Relaxed structures: amorphous SiO2/HfO2 with an oxide layer of 50% C and 50% Cs

Each slab has the added oxide between SiO2 below and HfO2 above. Learned potentials melted, quenched and relaxed it. DFT then relaxed only its middle, for up to 12 steps.

A slab (C4Cs4Hf24O106Si24), relaxed in r2SCAN:
162
Lattice="10.5 0 0 0 10.5 0 0 0 30" pbc="T T F"
O 8.537 1.519 5.088
O 7.627 9.33 5.125
O 7.318 6.586 5.19
O 9.685 7.836 5.32
O 0.241 3.421 5.431
O 8.149 4.062 5.363
O 1.026 5.926 5.595
Si 9.214 2.897 5.747
O 5.529 4.662 5.735
Si 7.677 0.293 5.819
Si 8.112 7.9 5.755
Si 7.079 5.138 5.925
O 2.837 4.144 5.982
Si 1.261 4.443 6.232
Si 0.442 7.311 6.173
O 6.146 0.677 6.253
O 1.574 8.473 6.439
Si 4.309 4.074 6.661
O 4.557 2.524 6.973
O 8.451 0.153 7.237
O 9.367 2.627 7.345
O 7.882 7.853 7.376
O 7.405 5.312 7.516
Si 5.653 1.527 7.572
O 10.353 6.924 7.624
O 3.285 7.091 7.737
Si 2.449 8.462 7.822
O 0.984 4.418 7.852
Si 8.473 1.536 8.105
O 4.376 4.827 8.095
O 7.002 2.208 8.175
O 3.362 9.729 8.17
Si 7.291 6.694 8.365
O 5.745 7.101 8.513
Si 4.351 6.326 8.671
O 5.318 0.556 8.802
Si 0.032 7.603 9.109
O 1.43 8.417 9.089
Si 0.726 4.693 9.415
O 9.149 0.979 9.473
Si 4.061 10.341 9.48
O 7.924 6.393 9.816
O 9.511 8.727 9.757
O 0.263 6.216 9.923
O 10.127 3.711 10.11
O 2.119 4.386 10.117
O 4 6.349 10.232
O 3.254 0.984 10.264
Si 8.989 10.15 10.398
O 4.434 9.213 10.591
O 4.223 3.507 10.805
O 7.405 10.158 10.808
Si 4.011 2.014 11.293
Si 7.697 6.02 11.405
Si 2.619 3.986 11.624
O 6.16 5.525 11.631
Si 10.025 3.89 11.733
Si 4.595 5.981 11.691
O 5.419 1.322 11.753
O 9.81 10.49 11.78
O 8.801 4.956 11.948
Si 6.601 0.27 12.083
O 8.024 7.439 12.13
Si 4.518 8.931 12.188
O 2.78 2.44 12.331
O 0.991 4.301 12.328
O 9.586 2.54 12.492
O 3.442 5.146 12.495
O 4.533 7.382 12.52
Cs 0.796 7.488 12.759
O 5.858 9.549 12.835
Si 9.283 1.032 12.914
O 3.217 9.624 12.912
O 7.676 0.918 13.109
C 8.138 7.602 13.526
O 8.75 8.64 13.833
O 7.656 6.712 14.245
O 10.086 0.753 14.315
C 3.065 9.882 14.257
O 3.765 0.213 14.825
O 2.126 9.188 14.779
Cs 2.444 3.036 15.163
O 4.936 7.246 15.441
C 10.206 0.954 15.627
Cs 6.962 9.601 15.835
C 4.503 6.318 15.952
O 0.877 0.765 16.078
O 9.236 1.331 16.32
O 4.111 5.29 16.382
Cs 9.006 5.15 16.646
O 10.284 8.513 16.697
Hf 1.501 9.304 16.816
O 2.88 7.923 17.24
O 7.766 7.25 18.139
O 2.894 10.313 18.339
O 0.139 2.933 18.412
O 3.014 3.064 18.392
O 5.548 3.096 18.467
O 5.082 6.64 18.533
O 0.37 10.13 18.517
O 8.264 10.143 18.46
O 5.413 10.194 18.494
O 0.076 6.71 18.56
Hf 9.591 1.256 18.711
Hf 9.381 8.334 18.654
Hf 4.117 8.52 18.722
Hf 4.284 4.746 18.758
Hf 4.137 1.422 18.951
O 2.577 5.163 19.628
O 7.714 4.945 19.749
O 7.968 1.686 19.83
Hf 6.824 6.784 19.841
Hf 1.408 3.24 19.895
Hf 6.856 10.136 19.981
Hf 6.789 3.28 20.096
Hf 1.225 6.613 20.082
O 2.656 8.311 20.051
Hf 1.599 10.145 20.126
O 2.687 1.43 20.326
O 7.969 8.418 20.337
O 5.434 8.464 20.416
O 0.149 1.318 20.473
O 5.441 1.383 20.507
O 5.219 4.772 20.495
O 0.145 8.475 20.509
O 0.273 4.835 20.591
O 6.561 3.149 22.148
O 6.559 10.16 22.147
O 1.314 3.144 22.169
O 1.312 6.649 22.172
O 6.559 6.653 22.151
O 1.313 10.151 22.17
O 4.03 6.653 22.349
O 9.286 3.146 22.356
O 4.032 3.151 22.352
O 9.287 6.65 22.359
O 9.286 10.149 22.354
O 4.03 10.152 22.35
Hf 5.149 1.402 22.631
Hf 5.148 4.902 22.632
Hf 5.147 8.404 22.63
Hf 10.404 1.398 22.651
Hf 10.401 4.898 22.654
Hf 10.402 8.4 22.653
Hf 7.809 3.147 23.737
Hf 7.809 6.651 23.738
Hf 7.81 10.151 23.736
Hf 2.568 3.148 23.751
Hf 2.569 6.65 23.751
Hf 2.568 10.15 23.752
O 1.273 1.402 24.128
O 6.517 1.407 24.108
O 1.271 4.899 24.128
O 6.516 4.904 24.105
O 1.273 8.402 24.128
O 6.517 8.409 24.101
O 3.717 1.399 24.168
O 8.959 1.397 24.17
O 3.716 4.902 24.166
O 8.956 4.897 24.169
O 3.717 8.4 24.167
O 8.957 8.401 24.171

A slab (C4Cs4Hf24O106Si24), relaxed in r2SCAN:
162
Lattice="10.5 0 0 0 10.5 0 0 0 30" pbc="T T F"
O 0.289 7.352 5.078
O 8.168 8.371 5.076
O 7.539 0.433 5.236
O 5.524 9.154 5.207
O 8.546 5.795 5.285
O 2.95 8.216 5.282
O 7.878 3.098 5.612
Si 9.219 7.242 5.611
Si 7.068 9.426 5.678
O 3.415 0.221 5.938
Si 4.06 9.236 5.937
O 9.895 1.526 6.005
O 10.325 4.081 5.983
Si 1.636 7.568 6.004
Si 8.265 1.59 6.113
O 1.94 2.366 6.131
Si 8.732 4.411 6.104
Si 0.412 2.685 6.548
O 2.099 6.208 6.777
Si 2.875 1.327 6.982
O 9.375 7.399 7.228
O 1.203 8.597 7.194
O 7.112 9.356 7.31
O 4.313 8.902 7.488
O 4.19 2.051 7.628
O 8.316 4.594 7.648
O 7.849 1.303 7.692
O 9.588 9.929 7.941
Si 10.303 8.498 7.991
O 1.874 0.763 8.172
O 0.317 2.795 8.176
O 5.764 4.244 8.177
O 3.12 4.274 8.202
Si 2.657 5.803 8.251
Si 8.041 10.284 8.277
Si 4.426 3.384 8.53
O 3.954 6.67 8.707
Si 7.207 4.575 8.767
Si 4.106 8.267 8.936
Si 0.923 1.706 9.217
O 1.411 5.867 9.261
O 7.341 6.017 9.524
O 10.464 8.05 9.541
O 2.757 8.782 9.706
O 7.653 3.427 9.787
O 7.73 9.988 9.825
O 5.294 8.698 9.951
O 0.027 0.625 10.062
O 4.609 2.975 10.082
Si 0.572 6.733 10.299
O 1.266 2.726 10.482
O 9.799 5.891 10.825
Si 8.189 6.18 10.893
O 4.769 0.62 11.033
Si 2.405 8.627 11.288
Si 7.886 9.306 11.289
Si 5.085 9.588 11.319
Si 7.748 3.449 11.385
O 3.95 5.38 11.449
O 8.055 7.7 11.383
Si 4.922 2.21 11.513
O 1.58 7.23 11.485
Si 0.11 0.152 11.632
O 9.26 3.017 11.734
O 1.402 9.737 11.815
O 6.574 2.482 11.907
Si 0.382 2.874 11.861
O 7.611 5.025 11.898
O 9.177 9.976 11.999
O 3.832 8.806 12.086
O 6.507 9.551 12.119
C 4.516 5.62 12.44
O 0.429 1.416 12.596
O 1.062 4.07 12.73
O 4.072 2.564 12.76
O 5.088 5.921 13.41
C 0.707 4.355 14.055
O 0.056 9.669 14.537
Cs 8.148 1.466 14.591
O 10.3 3.648 14.554
O 1.351 5.288 14.581
Cs 9.283 6.936 14.584
Cs 2.615 1.823 15.005
Cs 3.122 7.633 15.325
O 6.738 7.627 15.688
C 0.014 9.817 15.778
O 9.335 9.896 16.371
O 5.509 9.277 16.521
O 1.141 9.89 16.45
C 6.475 8.407 16.584
O 7.154 8.425 17.759
O 3.392 0.671 18.196
O 6.886 3.337 18.183
O 3.373 3.42 18.182
O 10.374 3.414 18.231
O 3.382 5.882 18.237
O 3.299 8.67 18.186
O 6.882 0.476 18.285
O 6.867 5.795 18.288
O 10.362 5.861 18.274
O 10.409 8.622 18.324
O 10.385 0.662 18.381
Hf 1.582 9.823 18.549
Hf 4.994 9.922 18.469
Hf 8.752 9.875 18.456
Hf 1.616 4.583 18.632
Hf 5.133 4.547 18.655
Hf 8.629 4.536 18.654
Hf 6.888 1.917 19.733
Hf 3.369 1.997 19.747
Hf 6.907 7.194 19.736
Hf 3.375 7.27 19.713
Hf 10.382 2.02 19.797
Hf 10.374 7.244 19.761
O 5.231 8.366 19.761
O 8.533 8.381 19.901
O 5.136 3.122 20.035
O 1.645 3.158 20.041
O 1.645 8.354 20.043
O 8.606 3.132 20.06
O 1.68 0.624 20.208
O 5.101 0.616 20.193
O 8.625 0.614 20.202
O 1.64 5.842 20.205
O 5.118 5.846 20.221
O 8.624 5.836 20.225
O 10.383 1.749 21.89
O 3.383 1.754 21.892
O 6.88 1.751 21.89
O 3.376 7.003 21.886
O 6.883 7 21.888
O 10.385 7 21.888
O 3.381 4.476 22.081
O 6.883 4.475 22.081
O 10.383 4.471 22.077
O 3.383 9.728 22.082
O 6.882 9.724 22.08
O 10.383 9.724 22.079
Hf 1.633 0.344 22.373
Hf 5.133 0.345 22.374
Hf 8.633 0.342 22.372
Hf 1.631 5.594 22.37
Hf 5.132 5.592 22.369
Hf 8.634 5.591 22.37
Hf 3.382 3.009 23.474
Hf 6.882 3.007 23.473
Hf 10.382 3.007 23.472
Hf 3.381 8.257 23.47
Hf 6.882 8.257 23.47
Hf 10.383 8.256 23.471
O 1.632 1.716 23.845
O 5.133 1.717 23.846
O 8.632 1.716 23.842
O 1.632 6.965 23.844
O 5.128 6.967 23.837
O 8.634 6.965 23.84
O 1.63 4.158 23.899
O 5.131 4.159 23.899
O 8.634 4.158 23.9
O 1.631 9.408 23.9
O 5.133 9.407 23.899
O 8.631 9.406 23.899

A slab (C4Cs4Hf24O106Si24), relaxed in r2SCAN:
162
Lattice="10.5 0 0 0 10.5 0 0 0 31" pbc="T T F"
O 8.62 4.161 5.486
O 0.747 5.16 5.644
O 5.714 4.137 5.679
O 2.702 7.331 5.772
O 5.277 7.773 5.958
O 3.892 2.138 6.106
O 7.341 6.293 6.095
Si 7.195 4.681 6.157
Si 10.064 4.243 6.306
O 3.81 9.864 6.283
O 3.202 4.806 6.394
Si 2.022 5.938 6.361
Si 4.367 3.67 6.529
Si 3.845 8.242 6.526
O 0.061 2.708 6.655
O 7.486 8.92 6.744
Si 6.628 7.547 6.812
O 9.301 0.423 6.925
Si 3.911 0.792 7.064
Si 8.727 9.537 7.575
O 7.202 4.192 7.695
O 1.394 6.51 7.744
O 9.757 8.275 7.658
Si 9.943 1.676 7.779
O 9.688 4.899 7.757
O 2.667 0.768 8.075
O 5.21 1.019 8.06
O 4.679 3.568 8.118
O 3.847 7.892 8.13
O 6.277 7.185 8.379
Si 0.535 7.675 8.464
Si 8.517 4.153 8.614
O 8.979 2.593 8.731
O 1.433 8.998 8.708
O 0.371 0.977 8.911
Si 5.148 2.332 9.047
O 8.257 10.079 9.026
Si 1.675 0.043 9.112
Si 4.896 7.31 9.237
O 6.518 2.702 9.833
O 8.285 5.05 9.886
O 4.129 6.022 9.945
O 10.485 7.085 9.863
O 4.046 2.162 10.212
O 5.353 8.153 10.532
O 2.287 0.054 10.593
Si 8.422 10.164 10.65
O 9.951 9.961 11.116
O 7.849 1.06 11.322
O 1.745 5.727 11.266
O 7.641 8.931 11.33
Si 7.01 2.442 11.361
Si 3.373 5.691 11.366
Si 0.39 6.624 11.351
O 0.37 2.695 11.509
Si 8.21 5.233 11.466
Si 6.488 7.891 11.683
Si 4.118 2.602 11.764
O 7.076 6.358 11.756
O 3.753 4.18 11.896
O 7.83 3.717 11.986
O 9.681 5.697 11.977
Si 2.575 0.097 12.18
O 5.657 2.321 12.274
O 0.612 7.904 12.308
O 3.762 6.758 12.498
O 3.137 1.603 12.579
Si 10.428 9.401 12.608
O 3.635 9.466 12.584
C 0.206 2.75 12.656
O 1.201 10.382 12.992
O 5.817 8.216 13.117
Si 4.169 8.119 13.365
O 9.342 9.416 13.722
O 0.045 2.819 13.809
Cs 7.078 0.298 14.651
O 3.781 7.96 14.865
Cs 1.818 5.765 14.976
O 2.545 2.771 15.716
C 2.413 1.624 15.859
O 9.464 6.056 15.906
O 2.302 0.481 16.004
O 5.565 2.778 16.003
Cs 10.397 8.928 16.323
Cs 6.336 7.358 16.439
C 5.056 3.628 16.586
O 4.522 4.509 17.121
C 9.484 5.584 17.053
O 7.785 9.844 17.299
O 8.368 5.333 17.691
O 0.125 5.367 17.67
O 2.515 0.605 19.239
O 5.868 0.596 19.171
O 9.716 0.68 19.152
O 2.557 3.348 19.206
O 5.984 3.328 19.211
O 2.618 5.837 19.199
O 5.939 5.828 19.22
O 5.933 8.597 19.243
O 9.625 8.632 19.244
Hf 7.744 9.959 19.156
O 2.503 8.634 19.277
O 9.525 3.578 19.37
Hf 0.909 4.58 19.449
Hf 7.633 4.542 19.469
Hf 4.27 4.699 19.656
Hf 4.252 9.935 19.677
Hf 0.797 9.998 19.705
O 7.981 6.148 20.608
O 0.58 6.177 20.628
Hf 6.031 1.95 20.735
Hf 9.522 2.035 20.725
Hf 2.503 7.25 20.714
Hf 6.057 7.284 20.723
O 7.798 0.938 20.787
Hf 2.532 2.021 20.776
Hf 9.486 7.472 20.838
O 0.784 0.896 21.131
O 4.255 0.861 21.102
O 4.268 6.149 21.069
O 0.853 3.432 21.195
O 4.254 3.405 21.222
O 7.706 3.422 21.216
O 4.262 8.64 21.235
O 7.743 8.629 21.212
O 0.793 8.665 21.276
O 2.517 2.249 22.894
O 9.524 2.249 22.894
O 6.016 2.254 22.892
O 2.52 7.498 22.902
O 6.019 7.503 22.9
O 9.528 7.497 22.903
O 2.518 4.777 23.095
O 6.02 4.78 23.087
O 9.521 4.777 23.092
O 2.516 10.026 23.097
O 6.018 10.028 23.092
O 9.52 10.024 23.096
Hf 0.77 3.664 23.38
Hf 4.269 3.666 23.376
Hf 7.769 3.667 23.375
Hf 0.77 8.912 23.388
Hf 4.266 8.914 23.384
Hf 7.768 8.915 23.384
Hf 2.517 1.003 24.482
Hf 6.017 1.004 24.476
Hf 9.518 1.001 24.48
Hf 2.52 6.249 24.486
Hf 9.523 6.248 24.485
Hf 6.021 6.25 24.482
O 7.766 2.297 24.846
O 0.767 2.297 24.856
O 4.266 2.299 24.851
O 0.769 5.102 24.908
O 4.273 5.104 24.904
O 7.77 5.104 24.903
O 0.773 7.544 24.865
O 4.268 7.546 24.858
O 7.771 7.546 24.856
O 0.766 10.356 24.91
O 4.268 10.358 24.907
O 7.766 10.357 24.904

A slab (C4Cs4Hf24O106Si24), relaxed in r2SCAN:
162
Lattice="10.5 0 0 0 10.5 0 0 0 30" pbc="T T F"
O 6.755 5.609 5.086
O 3.919 6.022 5.077
O 9.316 6.219 5.094
O 10.026 8.776 5.093
O 8.464 3.611 5.261
O 1.366 6.71 5.259
O 8.96 0.891 5.475
Si 8.218 5.173 5.66
Si 10.4 7.28 5.661
O 2.693 2.35 5.773
O 5.055 3.831 5.827
Si 5.292 5.45 5.76
O 0.951 0.298 5.941
Si 9.948 10.167 5.943
Si 2.692 6.386 6.111
Si 8.991 2.382 6.18
Si 4.161 2.634 6.445
O 4.995 1.237 6.468
Si 1.38 1.749 6.539
O 0.071 2.704 6.452
O 3.12 7.67 7.005
O 5.401 6.365 7.127
O 5.299 9.043 7.079
O 2.547 5.173 7.204
O 8.339 5.241 7.279
O 10.437 7.407 7.291
O 9.418 9.768 7.441
O 8.08 2.36 7.534
Si 5.199 0.071 7.594
Si 4.609 7.704 7.662
O 3.86 3.095 7.967
O 1.715 1.569 8.102
O 6.625 0.3 8.301
Si 9.597 8.398 8.291
Si 3.162 4.442 8.532
O 3.906 0.121 8.572
O 8.208 7.57 8.56
Si 8.342 5.941 8.72
Si 7.448 1.592 8.815
Si 2.6 0.792 9.175
O 4.179 5.408 9.304
O 4.679 7.807 9.268
O 7.054 5.377 9.518
O 9.652 5.507 9.561
O 1.997 4.258 9.695
O 10.374 8.435 9.712
O 8.673 1.163 9.814
O 6.379 2.376 9.792
O 1.692 10.151 9.78
O 3.038 1.826 10.299
O 2.481 7.65 10.319
Si 3.999 6.695 10.366
Si 1.33 8.746 10.456
Si 9.576 4.986 11.095
Si 6.684 5.499 11.092
O 9.313 3.39 11.155
Si 8.967 1.824 11.283
Si 2.062 4.707 11.281
O 5.55 6.635 11.291
Si 6.165 2.526 11.417
Cs 7.614 8.974 11.422
O 3.215 5.778 11.589
O 6.198 4.101 11.741
O 0.546 5.223 11.747
O 8.237 5.747 11.75
Si 3.149 1.999 11.876
O 10.152 1.008 11.977
O 0.953 9.148 12.002
O 7.491 1.752 12.053
O 4.793 1.958 12.106
O 4.529 9.361 12.136
O 2.43 3.413 12.23
O 2.309 0.849 12.642
Si 0.816 0.102 12.795
C 4.143 9.002 13.169
O 3.79 8.635 14.21
O 0.392 10.438 14.28
O 8.473 7.104 14.447
C 7.499 6.527 14.741
O 6.472 6.029 14.961
Cs 0.123 2.706 15.297
Cs 0.966 7.931 15.398
O 8.775 4.973 16.598
O 2.611 1.416 17.056
O 8.031 8.016 17.434
Cs 5.886 3.666 17.708
C 2.147 1.955 18.045
O 1.502 3.095 18.041
Hf 9.01 6.076 18.043
O 7.049 9.976 18.009
O 0.307 6.918 18.104
C 7.556 8.842 18.251
O 2.24 1.414 19.286
O 7.491 5.713 19.426
O 7.484 8.47 19.544
O 9.863 4.956 19.65
O 5.048 1.525 19.683
O 4.703 5.527 19.753
O 4.936 8.677 19.834
O 2.119 8.834 19.758
O 10.104 8.946 19.85
O 10.194 1.72 19.877
O 1.923 5.315 19.879
Hf 0.859 3.578 19.992
Hf 0.973 7.149 19.98
Hf 6.02 10.399 19.989
Hf 6.026 6.911 20.221
Hf 0.929 10.496 20.238
O 7.717 0.139 21.03
O 7.692 3.401 21.134
O 2.4 3.3 21.243
Hf 3.814 1.837 21.299
Hf 3.487 5.208 21.284
Hf 8.613 5.165 21.258
Hf 8.819 8.709 21.344
Hf 3.486 8.758 21.344
Hf 8.853 1.855 21.388
O 2.445 0.12 21.541
O 7.571 7.015 21.619
O 10.128 7.009 21.612
O 2.429 7.056 21.552
O 4.813 3.511 21.843
O 10.181 3.556 21.796
O 4.995 10.46 21.777
O 4.894 7.008 21.867
O 10.16 10.473 21.86
O 9.007 1.76 23.448
O 9.01 5.261 23.45
O 3.757 1.755 23.451
O 3.761 5.256 23.451
O 3.763 8.761 23.454
O 9.014 8.753 23.452
O 1.032 1.755 23.644
O 6.282 1.756 23.648
O 1.036 5.256 23.646
O 6.285 5.257 23.645
O 1.041 8.755 23.645
O 6.288 8.754 23.647
Hf 5.169 0.004 23.936
Hf 10.421 0.004 23.931
Hf 5.167 3.506 23.935
Hf 10.418 3.506 23.932
Hf 5.171 7.005 23.936
Hf 10.42 7.006 23.935
Hf 2.503 1.754 25.034
Hf 7.752 1.756 25.033
Hf 2.503 5.253 25.035
Hf 7.755 5.256 25.035
Hf 2.506 8.754 25.036
Hf 7.757 8.755 25.035
O 3.798 0.006 25.409
O 9.047 0.008 25.399
O 3.794 3.505 25.403
O 9.045 3.508 25.401
O 3.798 7.003 25.404
O 9.049 7.005 25.407
O 1.356 0.003 25.46
O 6.607 0.004 25.462
O 1.354 3.503 25.461
O 6.604 3.507 25.462
O 1.357 7.006 25.465
O 6.608 7.005 25.464

A slab (C4Cs4Hf24O106Si24), relaxed in r2SCAN:
162
Lattice="10.5 0 0 0 10.5 0 0 0 30" pbc="T T F"
O 10.09 9.16 5.008
O 9.346 1.275 5.092
O 10.116 6.56 5.077
O 9.196 4.045 5.223
O 2.081 8.043 5.317
Si 0.441 7.893 5.589
O 7.469 5.895 5.758
Si 9.2 10.285 5.784
Si 9.087 5.543 5.869
O 4.703 9.292 5.907
O 7.614 9.796 5.88
Si 9.341 2.633 6.013
O 5.853 1.203 6.074
O 4.55 5.86 6.064
Si 3.198 8.731 6.389
Si 6.062 10.117 6.419
O 5.995 3.833 6.535
Si 6.083 5.442 6.531
O 0.166 2.857 6.915
Si 6.465 2.39 7.017
O 8.076 2.392 6.992
O 2.293 9.936 6.984
O 0.282 7.858 7.231
O 10.027 10.475 7.189
O 1.754 5.787 7.332
Si 3.392 6.002 7.266
O 9.614 5.577 7.445
O 3.493 7.612 7.542
Si 1.002 10.329 7.883
O 6.267 6.156 7.974
Si 0.398 6.431 8.041
O 6.15 9.936 8.036
O 3.85 4.76 8.235
O 1.461 1.271 8.464
O 6.029 2.026 8.535
Si 0.568 2.601 8.457
O 1.496 3.75 9.095
Si 6.248 0.558 9.21
O 0.799 9.448 9.207
O 9.717 2.389 9.313
Si 3.014 4.162 9.496
Si 6.385 6.057 9.559
O 0.357 6.593 9.681
O 7.753 0.497 9.85
O 6.452 4.481 10.011
O 7.765 6.683 10.139
O 5.04 0.317 10.236
O 3.734 2.958 10.306
O 5.234 6.982 10.28
Si 8.952 1.469 10.399
O 2.978 5.446 10.452
Si 0.882 9.935 10.74
O 2.4 10.445 11.008
O 10.14 0.502 11.051
O 8.141 2.575 11.293
Si 0.355 7.005 11.313
Si 3.968 0.009 11.415
Si 7.03 3.774 11.387
O 0.741 8.556 11.555
Si 7.886 6.54 11.764
Si 5.104 7.551 11.815
Si 4.151 2.881 11.897
O 4.528 9.077 11.99
O 5.721 3.173 12.103
Si 2.882 5.541 12.061
O 9.406 6.946 12.061
O 7.71 4.991 12.206
O 1.348 6.068 12.215
O 3.978 1.33 12.395
O 6.654 7.45 12.4
O 3.204 4.023 12.622
O 4.014 6.595 12.559
O 10.28 1.96 13.753
C 0.394 2.6 14.503
O 5.8 4.995 14.513
Cs 8.438 9.917 14.658
O 1.859 7.956 14.953
O 1.023 3.29 15.195
C 6.17 4.646 15.623
C 1.344 8.626 15.844
O 0.044 8.492 16.187
O 7.184 5.182 16.296
Cs 4.533 7.415 16.29
O 5.54 3.736 16.373
O 10.133 0.949 16.641
O 1.952 9.5 16.598
O 7.419 8.565 17.029
Cs 3.42 1.72 17.111
Cs 10.077 5.793 17.061
Hf 0.123 9.786 17.854
Hf 6.5 4.361 18.153
C 7.136 8.489 18.24
Hf 9.914 2.066 18.265
O 8.125 3.05 18.507
O 0.776 3.503 18.577
O 5.402 5.871 18.729
O 5.936 8.795 18.66
O 8.984 0.134 18.803
O 1.094 0.844 18.75
O 8.055 8.127 19.107
O 5.165 3.26 19.219
O 8.156 5.344 19.374
O 1.148 8.906 19.407
O 4.757 0.47 19.731
O 1.482 5.886 19.686
O 9.716 2.076 20.413
Hf 1.414 4.025 20.373
O 3.647 7.473 20.51
Hf 5.005 9.072 20.504
Hf 8.33 3.616 20.572
Hf 4.854 5.865 20.635
Hf 1.499 0.43 20.667
Hf 8.378 0.448 20.698
Hf 4.849 2.073 20.72
O 2.601 2.183 20.656
Hf 8.133 6.808 20.737
Hf 1.407 7.474 20.762
O 7.011 2.054 20.893
O 6.218 7.407 20.998
O 9.97 7.399 21.066
O 3.288 4.646 21.219
O 10.102 4.48 21.25
O 6.666 4.767 21.271
O 3.038 9.818 21.271
O 6.738 9.891 21.267
O 10.178 10.159 21.299
O 1.387 0.798 22.862
O 4.899 0.793 22.867
O 8.399 0.797 22.864
O 1.382 6.046 22.859
O 4.898 6.043 22.861
O 8.386 6.048 22.862
O 1.393 8.773 23.049
O 1.387 3.522 23.053
O 4.89 3.517 23.051
O 8.388 3.521 23.055
O 4.895 8.77 23.054
O 8.394 8.771 23.059
Hf 3.139 4.636 23.34
Hf 6.639 4.64 23.345
Hf 10.137 4.64 23.343
Hf 3.144 9.889 23.346
Hf 6.646 9.888 23.348
Hf 10.143 9.892 23.346
Hf 1.388 2.055 24.444
Hf 4.891 2.055 24.446
Hf 8.391 2.055 24.445
Hf 1.39 7.306 24.439
Hf 4.893 7.302 24.443
Hf 8.392 7.303 24.447
O 3.141 0.764 24.813
O 6.647 0.765 24.817
O 10.144 0.764 24.82
O 3.14 6.013 24.805
O 6.641 6.013 24.819
O 10.137 6.014 24.815
O 3.14 3.204 24.871
O 6.637 3.206 24.874
O 10.138 3.207 24.872
O 3.141 8.453 24.871
O 6.641 8.455 24.876
O 10.146 8.456 24.872

A slab (C4Cs4Hf24O106Si24), relaxed in r2SCAN:
162
Lattice="10.5 0 0 0 10.5 0 0 0 30" pbc="T T F"
O 8.869 8.301 5.059
O 10.175 5.834 5.18
O 0.759 0.532 5.316
O 6.502 7.397 5.306
O 6.655 10.052 5.309
O 6.299 2.237 5.445
O 0.396 3.266 5.362
O 8.28 4 5.46
O 0.887 8.255 5.62
Si 10.03 7.358 5.746
Si 7.415 8.677 5.703
Si 9.808 4.388 5.854
O 5.803 4.938 5.858
Si 6.811 3.659 6.052
Si 0.844 1.93 6.167
Si 6.358 0.833 6.29
Si 0.954 9.727 6.302
Si 6.037 6.415 6.501
O 2.39 1.992 6.73
O 4.859 0.7 7.006
O 2.43 9.941 6.97
O 4.779 7.23 7.143
O 7.738 0.859 7.188
O 9.678 7.114 7.31
O 7.6 8.695 7.345
O 10.159 9.803 7.324
Si 3.263 0.778 7.44
O 10.222 1.77 7.366
O 9.866 4.404 7.469
O 6.827 3.411 7.648
O 7.197 6.24 7.66
Si 9.21 0.554 7.835
Si 8.287 7.394 8.078
O 2.878 5.903 8.21
O 4.265 3.652 8.467
Si 3.914 7.117 8.486
O 1.486 3.636 8.721
Si 10.401 3.991 8.897
Si 2.891 4.436 8.914
Si 5.899 3.656 8.974
O 3.007 0.893 9.085
O 2.89 8.248 9.07
O 8.885 0.233 9.36
O 9.342 2.911 9.502
O 8.657 7.692 9.585
O 4.934 7.096 9.732
O 6.189 4.978 9.815
O 6.653 2.556 10.019
O 10.265 5.218 9.955
O 0.621 8.162 10.349
O 2.998 4.69 10.472
O 0.616 0.763 10.582
Si 2.256 0.753 10.563
Si 8.166 2.814 10.627
Si 2.212 8.259 10.56
Si 9.568 0.358 10.823
Si 5.88 6.268 10.8
Si 9.596 7.965 10.876
O 2.637 9.748 11.139
Cs 5.964 9.903 11.193
Si 9.63 5.155 11.45
O 6.969 7.154 11.444
O 8.647 1.526 11.529
O 2.718 1.984 11.509
O 8.29 4.213 11.476
O 9.256 9.427 11.534
O 2.629 7.039 11.597
Si 3.288 5.53 11.796
O 9.592 6.699 11.917
O 4.875 5.705 11.985
O 0.257 4.326 12.322
O 2.814 4.481 12.937
Si 2.7 2.801 12.983
C 0.079 3.479 13.37
O 1.082 2.646 13.519
O 3.716 2.185 13.975
O 6.646 8.806 14.005
O 9.603 3.532 14.084
C 7.269 7.846 14.204
O 7.911 6.896 14.404
Cs 6.151 4.035 14.535
O 10.224 9.363 14.6
Cs 0.304 6.316 15.459
C 9.793 9.725 15.687
O 9.228 0.401 15.885
Cs 3.361 0.279 16.188
O 5.48 6.447 16.152
O 9.864 8.936 16.754
O 6.492 8.332 16.909
C 5.741 7.275 17.023
O 9.949 3.331 17.112
O 7.086 2.671 17.236
Hf 8.831 1.746 17.358
O 5.261 7.191 18.284
O 0.335 0.545 18.451
O 3.758 2.039 18.473
O 7.995 0.055 18.59
O 8.076 5.112 18.695
O 1.331 5.223 18.677
O 4.837 10.071 18.69
Hf 9.82 9.316 18.753
Hf 6.514 3.717 18.867
Hf 10.04 4.185 18.886
O 4.681 4.593 18.855
Hf 6.369 8.92 19.003
O 8.317 8.001 19.244
Hf 2.816 3.578 19.299
O 8.705 2.596 19.378
O 0.517 8.01 19.493
O 0.853 2.886 19.643
Hf 4.436 0.927 20.092
O 6.19 2.182 20.103
O 3.131 7.431 20.129
Hf 4.659 6.24 20.199
Hf 1.212 0.993 20.296
Hf 7.981 6.351 20.327
Hf 1.43 6.507 20.295
Hf 7.902 1.044 20.382
O 6.227 7.51 20.539
O 6.474 4.945 20.733
O 9.871 5.376 20.68
O 2.762 10.279 20.687
O 9.809 10.459 20.731
O 2.937 2.277 20.783
O 2.947 4.982 20.812
O 6.406 10.209 20.763
O 4.619 0.946 22.407
O 1.116 0.951 22.408
O 8.124 0.95 22.411
O 1.12 6.202 22.42
O 4.622 6.197 22.416
O 8.127 6.199 22.415
O 1.123 3.675 22.616
O 4.619 3.67 22.605
O 8.124 3.673 22.61
O 1.123 8.921 22.608
O 4.625 8.919 22.602
O 8.128 8.922 22.605
Hf 2.872 4.788 22.903
Hf 6.372 4.788 22.896
Hf 9.874 4.791 22.904
Hf 2.874 10.037 22.887
Hf 6.375 10.037 22.891
Hf 9.875 10.041 22.893
Hf 1.121 2.199 23.998
Hf 4.62 2.199 23.993
Hf 8.122 2.202 23.997
Hf 1.124 7.455 24.003
Hf 4.625 7.453 23.997
Hf 8.126 7.453 23.998
O 2.869 0.906 24.358
O 6.371 0.906 24.363
O 9.872 0.908 24.368
O 2.873 3.348 24.43
O 6.368 3.348 24.42
O 9.871 3.35 24.43
O 2.874 6.16 24.374
O 6.377 6.157 24.368
O 9.873 6.161 24.378
O 2.877 8.602 24.421
O 6.375 8.6 24.419
O 9.875 8.604 24.425
